Relaxed structures: GdSnO

In GdSnO, one O atom in 8 was replaced by N or Cl. All runs used one cell of 24 atoms, in which the atoms and the lattice relaxed.

GdSnO (P4/nmm), spin-polarized, relaxed in HSE06:
{"group": "P4/nmm", "origin": 2, "cell": {"a": 3.967, "c": 7.986}, "sites": [["Gd", "2c", 0.25, 0.25, 0.1383], ["O", "2a", 0.25, 0.75, 0], ["Sn", "2c", 0.25, 0.25, 0.5776]]}

GdSnO (P4/nmm), spin-polarized, relaxed in HISS:
{"group": "P4/nmm", "origin": 2, "cell": {"a": 3.952, "c": 8.004}, "sites": [["Gd", "2c", 0.25, 0.25, 0.1385], ["O", "2a", 0.25, 0.75, 0], ["Sn", "2c", 0.25, 0.25, 0.5773]]}

N substituting for O in GdSnO (P4/nmm), 1 in 8, spin-polarized, relaxed in PBEsol:
{"group": "I-4m2", "cell": {"a": 7.9, "c": 15.77}, "sites": [["Gd", "8i", 0, 0.2465, 0.9329], ["Gd", "8i", 0, 0.2494, 0.4307], ["N", "2a", 0, 0, 0], ["O", "2b", 0, 0, 0.5], ["O", "4f", 0, 0.5, 0.0036], ["O", "8g", 0.2467, 0.2467, 0.5], ["Sn", "8i", 0, 0.2491, 0.7105], ["Sn", "8i", 0, 0.2502, 0.2092]]}

N substituting for O in GdSnO (P4/nmm), 1 in 8, spin-polarized, relaxed in r2SCAN:
{"group": "I-4m2", "cell": {"a": 7.993, "c": 15.935}, "sites": [["Gd", "8i", 0, 0.246, 0.9337], ["Gd", "8i", 0, 0.2495, 0.4315], ["N", "2a", 0, 0, 0], ["O", "2b", 0, 0, 0.5], ["O", "4f", 0, 0.5, 0.0037], ["O", "8g", 0.2464, 0.2464, 0.5], ["Sn", "8i", 0, 0.249, 0.7123], ["Sn", "8i", 0, 0.2502, 0.2113]]}

N substituting for O in GdSnO (P4/nmm), 1 in 8, spin-polarized, relaxed in HSE06:
{"group": "I-4m2", "cell": {"a": 7.98, "c": 16.03}, "sites": [["Gd", "8i", 0, 0.2459, 0.9342], ["Gd", "8i", 0, 0.2495, 0.4319], ["N", "2a", 0, 0, 0], ["O", "2b", 0, 0, 0.5], ["O", "4f", 0, 0.5, 0.0038], ["O", "8g", 0.2463, 0.2463, 0.5], ["Sn", "8i", 0, 0.2489, 0.7124], ["Sn", "8i", 0, 0.2505, 0.2113]]}

N substituting for O in GdSnO (P4/nmm), 1 in 8, spin-polarized, relaxed in HISS:
{"group": "I-4m2", "cell": {"a": 7.968, "c": 16.025}, "sites": [["Gd", "8i", 0, 0.2458, 0.9343], ["Gd", "8i", 0, 0.2494, 0.4319], ["N", "2a", 0, 0, 0], ["O", "2b", 0, 0, 0.5], ["O", "4f", 0, 0.5, 0.0038], ["O", "8g", 0.2462, 0.2462, 0.5], ["Sn", "8i", 0, 0.249, 0.713], ["Sn", "8i", 0, 0.2506, 0.212]]}

Cl substituting for O in GdSnO (P4/nmm), 1 in 8, spin-polarized, relaxed in PBEsol:
{"group": "I-4m2", "cell": {"a": 8.011, "c": 15.652}, "sites": [["Cl", "2a", 0, 0, 0], ["Gd", "8i", 0, 0.2467, 0.4304], ["Gd", "8i", 0, 0.279, 0.9217], ["O", "2b", 0, 0, 0.5], ["O", "4f", 0, 0.5, 0.0031], ["O", "8g", 0.2494, 0.2494, 0.5], ["Sn", "8i", 0, 0.2465, 0.2129], ["Sn", "8i", 0, 0.251, 0.7112]]}

Cl substituting for O in GdSnO (P4/nmm), 1 in 8, spin-polarized, relaxed in r2SCAN:
{"group": "I-4m2", "cell": {"a": 8.098, "c": 15.789}, "sites": [["Cl", "2a", 0, 0, 0], ["Gd", "8i", 0, 0.2467, 0.4309], ["Gd", "8i", 0, 0.2794, 0.9218], ["O", "2b", 0, 0, 0.5], ["O", "4f", 0, 0.5, 0.0025], ["O", "8g", 0.249, 0.249, 0.5], ["Sn", "8i", 0, 0.2466, 0.2145], ["Sn", "8i", 0, 0.2516, 0.7121]]}

Cl substituting for O in GdSnO (P4/nmm), 1 in 8, spin-polarized, relaxed in HSE06:
{"group": "I-4m2", "cell": {"a": 8.078, "c": 15.874}, "sites": [["Cl", "2a", 0, 0, 0], ["Gd", "8i", 0, 0.2469, 0.4314], ["Gd", "8i", 0, 0.2794, 0.9218], ["O", "2b", 0, 0, 0.5], ["O", "4f", 0, 0.5, 0.0024], ["O", "8g", 0.249, 0.249, 0.5], ["Sn", "8i", 0, 0.2443, 0.2147], ["Sn", "8i", 0, 0.2533, 0.7119]]}

Cl substituting for O in GdSnO (P4/nmm), 1 in 8, spin-polarized, relaxed in HISS:
{"group": "I-4m2", "cell": {"a": 8.06, "c": 15.877}, "sites": [["Cl", "2a", 0, 0, 0], ["Gd", "8i", 0, 0.2472, 0.4313], ["Gd", "8i", 0, 0.2792, 0.9218], ["O", "2b", 0, 0, 0.5], ["O", "4f", 0, 0.5, 0.0023], ["O", "8g", 0.2492, 0.2492, 0.5], ["Sn", "8i", 0, 0.2443, 0.215], ["Sn", "8i", 0, 0.2538, 0.7122]]}
